Relaxed structures: I4/mmm Ca4P2O(001) on Fd-3m Ge(100)

4 cells of Ca4P2O(001) on 5 of Ge(100), with [100] along [01-3]; the film is strained by −0.2% and −0.2% in the plane and +0.3% along its normal. The learned potential PET-MAD placed the film on the substrate, for up to three pairs of terminations. DFT then relaxed up to 6 Å on each side of the interface, with the rest of the substrate held and the rest of the film rigid, and the same atoms of each slab alone.

The interface (48 Ca, 80 Ge, 10 H, 12 O and 24 P atoms), relaxed in r2SCAN+rVV10:
174
Lattice="4.0008 8.0016 0 -8.0016 4.0008 0 0 0 57.6" pbc="T T F"
H -2.807 2.016 6.678
H -1.188 2.007 6.683
H -6.807 6.016 6.678
H -5.189 6.008 6.683
H -2.807 6.016 6.678
H -1.188 6.008 6.683
H 1.194 6.016 6.678
H 2.812 6.008 6.683
H -2.807 10.017 6.678
H -1.188 10.009 6.683
Ge -3.996 2.009 7.623
Ge 0.005 2.009 7.623
Ge -3.996 6.01 7.623
Ge 0.005 6.01 7.623
Ge -3.996 10.011 7.623
Ge 0.003 0.008 9
Ge -3.997 4.009 9
Ge 0.003 4.009 9
Ge -3.997 8.01 9
Ge 0.003 8.01 9
Ge -5.998 4.005 10.409
Ge -1.997 4.005 10.409
Ge 2.004 4.005 10.409
Ge -1.997 8.006 10.409
Ge 2.004 8.006 10.409
Ge -1.999 2.005 11.83
Ge -6 6.005 11.83
Ge -1.999 6.005 11.83
Ge 2.001 6.005 11.83
Ge -2 10.006 11.83
Ge -4.001 2 13.247
Ge 0 2 13.247
Ge -4.001 6.001 13.247
Ge 0 6.001 13.247
Ge -4.001 10.002 13.247
Ge 0 0 14.661
Ge -4.001 4.001 14.661
Ge 0 4.001 14.661
Ge -4.001 8.002 14.661
Ge 0 8.002 14.661
Ge -6.001 4.001 16.076
Ge -2 4.001 16.076
Ge 2 4.001 16.076
Ge -2 8.002 16.076
Ge 2 8.002 16.076
Ge -2 2 17.49
Ge -6.001 6.001 17.49
Ge -2 6.001 17.49
Ge 2 6.001 17.49
Ge -2 10.002 17.49
Ge -4.001 2 18.905
Ge 0 2 18.905
Ge -4.001 6.001 18.905
Ge 0 6.001 18.905
Ge -4.001 10.002 18.905
Ge 0 0 20.319
Ge -4.001 4.001 20.319
Ge 0 4.001 20.319
Ge -4.001 8.002 20.319
Ge 0 8.002 20.319
Ge -6.001 4.001 21.734
Ge -2 4.001 21.734
Ge 2 4.001 21.734
Ge -2 8.002 21.734
Ge 2 8.002 21.734
Ge -2 2 23.148
Ge -6.001 6.001 23.148
Ge -2 6.001 23.148
Ge 2 6.001 23.148
Ge -2 10.002 23.148
Ge -0.03 1.973 24.546
Ge -3.98 6.075 24.541
Ge -3.983 2.051 24.555
Ge 0.009 5.94 24.57
Ge -4.021 9.959 24.606
Ge -3.921 4.111 25.929
Ge 0.018 8.002 25.883
Ge -0.06 3.917 26.019
Ge 3.915 7.992 25.965
Ge -3.99 7.963 26.107
Ge -6.003 4.054 27.172
Ge 1.914 3.862 27.445
Ge 1.917 8.02 27.427
Ge -1.873 8.074 27.415
Ge -2.018 4.088 27.582
Ge -1.448 10.193 28.54
Ge 1.523 5.926 28.696
Ge -2.894 2.091 28.819
Ge -5.515 5.737 28.802
Ge -0.973 6.144 28.812
Ca 0.741 3.664 30.53
Ca 2.798 7.533 30.688
Ca -3.523 5.541 30.795
Ca -1.755 9.071 30.966
P -2.534 2.361 31.219
P -6.513 4.768 31.206
P -0.744 6.346 31.317
P -4.504 8.46 31.488
Ca -0.476 1.481 33.302
Ca -4.621 3.478 33.277
Ca -1.564 4.405 33.349
Ca 1.456 5.468 33.343
O 2.477 7.482 33.341
Ca -5.541 6.516 33.38
Ca 0.489 8.479 33.35
O -1.549 9.435 33.375
Ca -3.579 10.406 33.443
O -3.563 5.415 33.458
Ca -2.576 7.415 33.508
O 0.449 3.495 33.553
P -2.55 2.455 35.388
P -6.551 4.456 35.388
P -0.549 6.456 35.388
P -4.55 8.456 35.388
Ca 0.451 3.455 35.949
Ca -3.55 5.456 35.949
Ca 2.451 7.456 35.949
Ca -1.549 9.457 35.949
Ca -2.55 2.455 38.259
Ca -6.551 4.456 38.259
Ca -0.549 6.456 38.259
Ca -4.55 8.456 38.259
P 0.451 3.455 38.819
P -3.55 5.456 38.819
P 2.451 7.456 38.819
P -1.549 9.457 38.819
Ca -0.549 1.455 40.866
O -2.55 2.455 40.866
Ca -4.55 3.455 40.866
O -6.551 4.456 40.866
Ca -1.55 4.456 40.866
Ca 1.451 5.456 40.866
Ca -5.55 6.456 40.866
O -0.549 6.456 40.866
Ca -2.55 7.456 40.866
O -4.55 8.456 40.866
Ca 0.451 8.456 40.866
Ca -3.55 10.457 40.866
P 0.451 3.455 42.913
P -3.55 5.456 42.913
P 2.451 7.456 42.913
P -1.549 9.457 42.913
Ca -2.55 2.455 43.473
Ca -6.551 4.456 43.473
Ca -0.549 6.456 43.473
Ca -4.55 8.456 43.473
Ca 0.451 3.455 45.783
Ca -3.55 5.456 45.783
Ca 2.451 7.456 45.783
Ca -1.549 9.457 45.783
P -2.55 2.455 46.344
P -6.551 4.456 46.344
P -0.549 6.456 46.344
P -4.55 8.456 46.344
Ca -0.551 1.455 48.403
Ca -4.552 3.456 48.403
O 0.45 3.455 48.444
Ca -1.552 4.457 48.405
O -3.551 5.455 48.444
Ca 1.45 5.456 48.403
Ca -5.552 6.457 48.405
Ca -2.551 7.457 48.403
O 2.45 7.456 48.444
Ca 0.449 8.457 48.405
O -1.55 9.456 48.444
Ca -3.552 10.458 48.405
P -2.551 2.453 50.469
P -6.552 4.453 50.469
P -0.55 6.454 50.469
P -4.551 8.454 50.469
Ca 0.449 3.462 50.918
Ca -3.552 5.462 50.918
Ca 2.449 7.463 50.918
Ca -1.551 9.463 50.918

The strained slab of I4/mmm Ca4P2O(001) alone (48 Ca, 12 O and 24 P atoms), relaxed in r2SCAN+rVV10:
84
Lattice="4.0008 8.0016 0 -8.0016 4.0008 0 0 0 33.6" pbc="T T F"
Ca 0.457 3.468 6.766
Ca -3.545 5.465 6.766
Ca 2.459 7.465 6.766
Ca -1.544 9.469 6.766
P -2.544 2.463 7.209
P -6.544 4.463 7.209
P -0.543 6.463 7.209
P -4.544 8.464 7.209
O 0.457 3.464 9.208
O -3.544 5.464 9.208
O 2.458 7.464 9.208
O -1.543 9.465 9.207
Ca -0.547 1.465 9.262
Ca -4.539 3.461 9.264
Ca -1.541 4.468 9.262
Ca 1.462 5.462 9.263
Ca -5.546 6.459 9.262
Ca -2.547 7.466 9.261
Ca 0.455 8.46 9.261
Ca -3.542 10.469 9.264
P -2.543 2.463 11.324
P -6.544 4.464 11.324
P -0.542 6.464 11.324
P -4.543 8.464 11.324
Ca 0.458 3.463 11.885
Ca -3.543 5.464 11.885
Ca 2.458 7.464 11.885
Ca -1.543 9.465 11.885
Ca -2.543 2.463 14.195
Ca -6.544 4.464 14.195
Ca -0.542 6.464 14.195
Ca -4.543 8.464 14.195
P 0.458 3.463 14.756
P -3.543 5.464 14.756
P 2.458 7.464 14.756
P -1.543 9.465 14.756
Ca -0.542 1.463 16.802
O -2.543 2.463 16.802
Ca -4.543 3.463 16.802
O -6.544 4.464 16.802
Ca -1.543 4.464 16.802
Ca 1.458 5.464 16.802
Ca -5.543 6.464 16.802
O -0.542 6.464 16.802
Ca -2.543 7.464 16.802
O -4.543 8.464 16.802
Ca 0.458 8.464 16.802
Ca -3.543 10.465 16.802
P 0.458 3.463 18.849
P -3.543 5.464 18.849
P 2.458 7.464 18.849
P -1.543 9.465 18.849
Ca -2.543 2.463 19.41
Ca -6.544 4.464 19.41
Ca -0.542 6.464 19.41
Ca -4.543 8.464 19.41
Ca 0.458 3.463 21.72
Ca -3.543 5.464 21.72
Ca 2.458 7.464 21.72
Ca -1.543 9.465 21.72
P -2.543 2.463 22.28
P -6.544 4.464 22.28
P -0.542 6.464 22.28
P -4.543 8.464 22.28
Ca -0.544 1.463 24.34
Ca -4.545 3.464 24.34
Ca -1.545 4.465 24.341
Ca 1.457 5.464 24.34
Ca -5.546 6.465 24.341
Ca -2.544 7.465 24.34
Ca 0.456 8.466 24.341
Ca -3.545 10.466 24.341
O 0.457 3.463 24.381
O -3.544 5.464 24.381
O 2.457 7.464 24.381
O -1.544 9.464 24.381
P -2.544 2.461 26.405
P -6.545 4.462 26.405
P -0.543 6.462 26.405
P -4.544 8.462 26.405
Ca 0.456 3.47 26.855
Ca -3.545 5.47 26.855
Ca 2.456 7.471 26.855
Ca -1.544 9.471 26.855
